Relaxed surfaces of Th4Cr3N8 (I4/mmm)

Miller indices refer to the conventional cell with roughly a = 3.8 Å, c = 25.8 Å. A slab's termination, or an adsorbate's site, needn't be the most stable one. Unless it was free, the lattice is the bulk crystal's, which may come from another functional.

A (107) slab (24 Cr, 64 N and 32 Th atoms, net moment 0.9 μB), relaxed in PBEsol:
120
Lattice="7.6205 0 0 1.9006 18.6529 0 0 0 26.3387" pbc="T T F"
N 5.714 14.94 8.101
N 1.905 9.51 8.379
N 5.715 9.484 8.35
N 3.811 3.509 8.48
N 7.62 3.528 8.465
N 3.827 18.435 8.748
N 7.6 18.435 8.748
Th 5.726 2.349 9
Th 1.895 2.35 8.999
N 3.715 13.288 8.986
Cr 5.714 13.315 9.016
N 7.713 13.29 8.985
Th 3.861 15.762 8.989
Th 7.566 15.763 8.986
Cr 1.902 18.381 9.089
Cr 5.712 18.423 9.124
Th 3.828 10.509 9.155
Th 7.602 10.508 9.155
Cr 1.904 13.116 9.244
Cr 1.906 8.13 9.44
Cr 5.714 8.112 9.432
N 3.809 8.03 9.506
N 7.621 8.031 9.507
Th 3.811 5.391 9.734
Th 7.619 5.401 9.733
N 1.903 16.944 10.137
N 5.714 16.964 10.149
N 5.715 11.85 10.32
N 3.814 1.079 10.549
N 7.622 1.106 10.524
N 1.904 11.828 10.461
N 1.901 3.871 10.719
N 5.718 3.87 10.727
N 1.906 6.699 10.792
N 5.714 6.7 10.794
N 3.809 15.587 11.449
N 7.617 15.585 11.445
Th 3.835 13.01 11.608
Th 7.594 13.011 11.608
Cr 1.902 15.638 11.551
Cr 5.714 15.649 11.582
Th 3.798 18.179 11.566
Th 7.627 18.177 11.566
N 3.809 10.455 11.727
Cr 5.715 10.48 11.7
N 7.621 10.454 11.728
Cr 1.905 10.449 11.766
Th 3.809 7.901 12.009
Th 7.622 7.902 12.01
Cr 1.904 5.28 12.148
Cr 5.715 5.286 12.163
N 3.809 5.378 12.218
N 7.621 5.38 12.219
Th 3.817 2.76 12.264
Th 7.615 2.763 12.259
N 1.904 14.217 12.785
N 5.715 14.227 12.8
N 1.899 17.09 13.074
N 5.716 17.09 13.082
N 1.905 9.109 13.179
N 5.715 9.127 13.16
N 1.904 1.147 13.257
N 5.721 1.147 13.265
N 1.906 4.01 13.539
N 5.716 4.02 13.553
N 3.812 12.859 14.12
N 7.62 12.856 14.119
Th 3.804 15.476 14.074
Th 7.626 15.474 14.08
Cr 1.905 12.95 14.175
Cr 5.716 12.956 14.191
Th 3.812 10.336 14.329
Th 7.619 10.335 14.329
Cr 1.906 7.756 14.638
N 3.811 7.782 14.611
Cr 5.715 7.788 14.572
N 7.62 7.782 14.611
Th 3.785 5.226 14.731
Th 7.647 5.226 14.731
Th 3.822 0.058 14.773
Th 7.614 0.06 14.773
Cr 1.906 2.588 14.757
Cr 5.718 2.599 14.788
N 3.811 2.65 14.889
N 7.624 2.652 14.893
N 1.906 11.537 15.544
N 5.715 11.537 15.547
N 1.902 14.366 15.612
N 5.719 14.366 15.62
N 7.619 17.131 15.815
N 3.806 17.158 15.789
N 5.716 6.409 15.878
N 1.906 6.387 16.018
N 1.907 1.273 16.19
N 5.718 1.293 16.201
Th 3.809 12.846 16.604
Th 7.622 12.836 16.606
N 3.812 10.207 16.833
N 7.62 10.206 16.832
Cr 1.906 10.125 16.907
Cr 5.714 10.107 16.899
Cr 5.717 5.121 17.094
Th 3.793 7.728 17.184
Th 7.639 7.729 17.183
Cr 3.809 18.467 17.215
Cr 7.619 18.509 17.249
Th 3.76 2.475 17.35
Cr 1.907 4.922 17.322
Th 1.894 15.888 17.339
Th 5.726 15.887 17.339
Th 7.675 2.474 17.353
N 3.905 4.948 17.353
N 7.528 4.947 17.353
N 1.921 18.455 17.591
N 5.694 18.455 17.59
N 3.809 14.728 17.859
N 7.621 14.709 17.874
N 5.716 8.726 17.96
N 1.906 8.752 17.988
N 1.907 3.297 18.238

A (107) slab (24 Cr, 64 N and 32 Th atoms), relaxed in PBEsol with the first 50 atoms held:
120
Lattice="7.6205 0 0 1.9006 18.6529 0 0 0 26.0643" pbc="T T F"
Th 3.808 18.181 11.538
Th 7.618 18.181 11.538
N 3.808 15.572 11.594
N 7.619 15.572 11.594
Th 3.809 13.038 11.728
Th 7.619 13.038 11.728
Cr 1.903 15.663 11.687
Cr 5.713 15.663 11.687
Cr 1.904 10.48 11.837
N 3.81 10.48 11.837
Cr 5.715 10.48 11.837
N 7.62 10.48 11.837
Th 3.81 7.923 11.947
Th 7.62 7.923 11.947
Cr 1.906 5.298 11.988
Cr 5.716 5.298 11.988
Th 3.812 2.78 12.137
Th 7.622 2.78 12.137
N 3.811 5.389 12.08
N 7.621 5.389 12.08
N 1.904 14.21 12.926
N 5.714 14.21 12.926
N 1.903 17.082 13.138
N 5.713 17.082 13.138
N 1.907 1.155 13.201
N 5.717 1.155 13.201
N 1.905 9.118 13.169
N 5.715 9.118 13.169
N 1.906 4.027 13.412
N 5.717 4.027 13.412
Th 3.809 15.457 14.202
Th 7.619 15.457 14.202
N 3.81 12.848 14.258
N 7.62 12.848 14.258
Th 3.81 10.314 14.392
Th 7.62 10.314 14.392
Cr 1.904 12.938 14.351
Cr 5.715 12.938 14.351
Cr 1.906 7.756 14.501
N 3.811 7.756 14.501
Cr 5.716 7.756 14.501
N 7.621 7.756 14.501
Th 3.812 5.198 14.611
Th 7.622 5.198 14.611
Cr 1.907 2.574 14.652
Cr 5.717 2.574 14.652
N 3.812 2.665 14.744
N 7.622 2.665 14.744
Th 3.813 0.055 14.801
Th 7.623 0.055 14.801
N 1.955 6.55 8.245
N 5.766 6.55 8.245
N 1.904 14.719 8.172
N 5.715 14.719 8.172
N 3.843 3.422 8.361
N 7.653 3.422 8.361
N 1.892 9.524 8.363
N 5.702 9.524 8.363
N 3.809 18.379 8.765
N 7.619 18.379 8.765
Th 1.935 2.328 8.901
Th 5.745 2.328 8.901
Th 3.81 15.655 9.005
Th 7.62 15.655 9.005
Cr 1.91 18.35 9.125
Cr 5.72 18.35 9.125
Cr 2.027 7.942 9.158
Cr 5.838 7.942 9.158
Th 3.806 10.547 9.206
Th 7.617 10.547 9.206
Cr 1.906 13.284 9.205
Cr 5.717 13.284 9.205
N 3.809 13.21 9.255
N 7.619 13.21 9.255
Th 3.873 5.441 9.432
Th 7.684 5.442 9.432
N 3.778 8.152 9.577
N 7.589 8.152 9.577
N 1.903 16.941 10.225
N 5.713 16.941 10.225
N 3.816 1.062 10.486
N 7.626 1.062 10.486
N 1.901 11.832 10.506
N 5.712 11.832 10.506
N 1.925 3.881 10.609
N 5.735 3.881 10.609
N 1.882 6.846 10.853
N 5.693 6.846 10.853
N 1.909 11.511 15.667
N 5.719 11.511 15.667
N 1.906 6.369 15.837
N 5.717 6.369 15.837
N 1.906 14.361 15.847
N 5.717 14.361 15.847
N 3.812 17.066 15.978
N 7.623 17.066 15.978
N 1.909 1.329 16.14
N 5.719 1.329 16.14
Th 3.809 12.673 16.664
Th 7.62 12.673 16.664
N 3.812 10.203 16.922
N 7.623 10.203 16.922
Cr 1.903 10.064 17.013
Cr 5.714 10.064 17.013
Cr 1.907 5.024 17.078
Cr 5.718 5.024 17.078
Th 3.812 7.649 17.103
Th 7.622 7.649 17.103
Th 3.814 2.5 17.178
Th 7.624 2.5 17.178
N 3.813 4.906 17.307
N 7.623 4.906 17.307
Th 1.903 16.125 17.296
Th 5.713 16.125 17.296
Cr 3.81 18.56 17.306
Cr 7.62 18.56 17.306
N 1.906 18.548 17.613
N 5.716 18.548 17.613
N 1.908 8.618 17.974
N 5.718 8.618 17.974

A (001) slab (6 Cr, 16 N and 8 Th atoms), relaxed in PBEsol:
30
Lattice="5.3894 0 0 0 5.3876 0 0 0 26.7111" pbc="T T F"
N 0 0 7.823
N 2.695 2.694 7.823
Th 2.695 0 8.232
Th 0 2.694 8.232
Cr 0 0 9.764
Cr 2.695 2.694 9.764
N 1.347 1.347 9.939
N 4.042 1.347 9.939
N 1.347 4.041 9.939
N 4.042 4.041 9.939
Th 2.695 0 11.659
Th 0 2.694 11.659
Cr 0 0 13.356
N 1.347 1.347 13.356
N 4.042 1.347 13.356
Cr 2.695 2.694 13.356
N 1.347 4.041 13.356
N 4.042 4.041 13.356
Th 2.695 0 15.052
Th 0 2.694 15.052
N 1.347 1.347 16.772
N 4.042 1.347 16.772
N 1.347 4.041 16.772
N 4.042 4.041 16.772
Cr 0 0 16.947
Cr 2.695 2.694 16.947
Th 2.695 0 18.479
Th 0 2.694 18.479
N 0 0 18.888
N 2.695 2.694 18.888

A (105) slab (24 Cr, 64 N and 32 Th atoms, net moment 1.8 μB), relaxed in PBEsol with the first 52 atoms held:
120
Lattice="7.6205 0 0 -1.9083 16.15 0 0 0 29.2721" pbc="T T F"
N 1.904 7.177 12.231
N 5.715 7.177 12.231
N -0.002 13.903 12.425
Cr 1.903 13.903 12.425
N 3.808 13.903 12.425
Cr 5.713 13.903 12.425
N 0 4.478 12.619
N 3.81 4.478 12.619
N 0.001 1.611 12.884
N 3.811 1.611 12.884
Th -0.001 11.398 12.955
Th 3.809 11.398 12.955
Cr 1.904 8.816 13.429
Cr 5.715 8.816 13.429
N -0.001 8.921 13.505
N 3.81 8.921 13.505
Th 1.906 3.051 13.936
Th 5.716 3.051 13.936
Th 0 6.357 13.991
Th 3.81 6.357 13.991
N 1.904 12.779 13.964
N 5.714 12.779 13.964
N 1.906 0.487 14.423
N 5.717 0.487 14.423
Cr 0.001 0.592 14.499
Cr 3.812 0.592 14.499
N 1.905 7.797 15.043
N 5.715 7.797 15.043
Th -0.001 14.16 14.973
Th 3.809 14.16 14.973
N 1.906 4.93 15.308
N 5.716 4.93 15.308
N -0.001 11.655 15.502
Cr 1.904 11.655 15.502
N 3.81 11.655 15.502
Cr 5.715 11.655 15.502
N 0.001 2.231 15.696
N 3.812 2.231 15.696
Th 0 9.15 16.032
Th 3.81 9.15 16.032
N 1.904 15.513 15.961
N 5.714 15.513 15.961
Cr 1.906 6.569 16.506
Cr 5.716 6.569 16.506
N 0.001 6.673 16.582
N 3.811 6.673 16.582
Th 1.907 0.804 17.013
Th 5.717 0.804 17.013
N 1.905 10.532 17.041
N 5.715 10.532 17.041
Th 0.001 4.109 17.068
Th 3.812 4.109 17.068
N -0.008 1.499 8.064
N 1.709 5.015 8.179
N 5.736 5.024 8.177
Cr 3.953 5.231 8.548
Cr 0.018 5.251 8.616
Th 1.817 2.54 8.802
Th 5.775 2.512 8.812
N 5.713 12.45 9.15
N 1.903 12.483 9.172
Cr 0.001 0.118 9.282
N 1.998 0.096 9.257
N 5.621 0.082 9.26
Cr 1.899 16.133 9.542
N -0.038 3.825 9.744
N 3.791 3.814 9.677
Th -0.026 13.557 9.836
Th 3.833 13.56 9.835
N -0.012 6.502 9.877
N 3.796 6.516 9.864
Cr 1.906 11.217 10.367
Cr 5.713 11.186 10.362
N 0 11.109 10.453
N 3.807 11.11 10.453
N 5.715 15.042 10.812
Th 1.938 5.271 10.934
N 1.9 15.053 10.935
Th 5.704 5.257 10.975
Th 3.81 8.561 11.034
Th 0.001 8.579 11.052
N 1.897 2.707 11.276
N 5.714 2.696 11.286
Cr -0.004 2.788 11.401
Cr 3.807 2.766 11.353
Th 1.877 0.246 11.901
Th 5.741 0.244 11.903
N 1.902 9.998 11.895
N 5.715 9.992 11.897
N 0.001 14.319 17.499
N 3.81 14.316 17.499
Cr 5.715 14.446 17.529
Cr 1.906 14.457 17.528
Th 0.028 11.897 18.081
Th 3.782 11.895 18.08
N 1.906 5.551 18.17
N 5.717 5.559 18.156
N 1.905 2.731 18.385
N 5.716 2.714 18.415
Cr 5.716 9.45 18.447
Cr 1.906 9.316 18.61
N -0.065 9.358 18.669
N 3.876 9.359 18.669
N 1.91 16.103 18.702
N 5.711 16.105 18.701
Th 0.05 6.943 19.09
Th 3.762 6.944 19.09
N 1.904 13.234 19.223
N 5.716 13.265 19.242
Cr 1.907 4.318 19.501
Cr 5.717 4.372 19.508
N 1.906 7.9 19.824
N 0.011 4.373 19.851
N 3.802 4.372 19.851
Th -0.006 14.837 19.856
Th 3.815 14.831 19.859
Th -0.007 1.811 20.104
Th 3.822 1.808 20.104
N 1.907 0.713 20.82
N 5.719 0.7 20.839

A (101) slab (18 Cr, 48 N and 24 Th atoms), relaxed in PBEsol with the first 30 atoms held:
90
Lattice="7.6205 0 0 -1.9058 13.1801 0 0 0 26.4412" pbc="T T F"
N 1.908 2.249 11.58
N 5.718 2.249 11.58
Cr 0.003 2.377 11.599
Cr 3.813 2.377 11.599
N 0.003 4.386 11.892
N 3.813 4.386 11.892
Th 0.003 6.687 12.229
Th 3.813 6.687 12.229
N 1.908 8.453 12.486
N 5.718 8.453 12.486
Th 0.003 10.111 12.729
Th 3.813 10.111 12.729
N 1.908 11.803 12.976
N 5.718 11.803 12.976
Th 1.908 0.315 13.223
Th 5.719 0.315 13.223
N 0.003 1.974 13.465
N 3.813 1.974 13.465
Th 1.908 3.739 13.723
Th 5.719 3.739 13.723
N 1.908 6.04 14.059
N 5.719 6.04 14.059
Cr 1.908 8.049 14.353
Cr 5.719 8.049 14.353
N 0.003 8.177 14.372
N 3.813 8.177 14.372
N 0.003 11.528 14.861
Cr 1.908 11.528 14.861
N 3.813 11.528 14.861
Cr 5.719 11.528 14.861
N 1.902 2.831 7.772
N 5.712 2.831 7.772
Cr 0.006 3.176 7.976
Cr 3.817 3.176 7.976
N 0.003 4.924 8.518
N 3.813 4.924 8.518
N 1.903 8.93 8.494
N 5.713 8.93 8.494
Th -0.001 7.255 8.705
Th 3.809 7.255 8.705
Th 0.003 10.678 8.987
Th 3.813 10.678 8.987
N 1.906 12.337 9.017
N 5.717 12.337 9.017
Th 1.907 0.903 9.434
Th 5.717 0.903 9.434
N 0.001 2.457 9.656
N 3.811 2.457 9.656
Th 1.907 4.306 10.039
Th 5.717 4.306 10.039
N 1.908 6.65 10.278
N 5.718 6.65 10.278
N 0.002 8.817 10.544
N 3.812 8.817 10.544
Cr 1.908 8.665 10.583
Cr 5.718 8.665 10.583
N 0.002 12.067 11.004
N 3.813 12.067 11.004
Cr 1.907 12.051 11.051
Cr 5.718 12.051 11.051
N 1.91 1.651 15.385
N 5.72 1.651 15.385
Cr 0.004 1.792 15.36
Cr 3.815 1.792 15.36
N 0.006 3.789 15.639
N 3.816 3.789 15.639
Th 0.014 6.112 15.904
Th 3.825 6.112 15.904
N 1.892 7.946 16.285
N 5.702 7.946 16.285
Th 0 9.524 16.582
Th 3.81 9.524 16.582
N 1.907 11.26 16.761
N 5.718 11.26 16.761
Th 0.003 12.939 17.017
Th 3.813 12.939 17.017
Th 1.911 3.177 17.254
Th 5.721 3.177 17.254
N 0.009 1.557 17.433
N 3.819 1.557 17.433
N 1.879 5.494 17.417
N 5.689 5.494 17.417
Cr 1.995 7.259 17.96
Cr 5.805 7.259 17.96
N -0.068 7.506 18.179
N 3.742 7.506 18.179
Cr 1.91 11 18.527
Cr 5.72 11 18.527
N 0.004 11.022 18.704
N 3.814 11.022 18.704
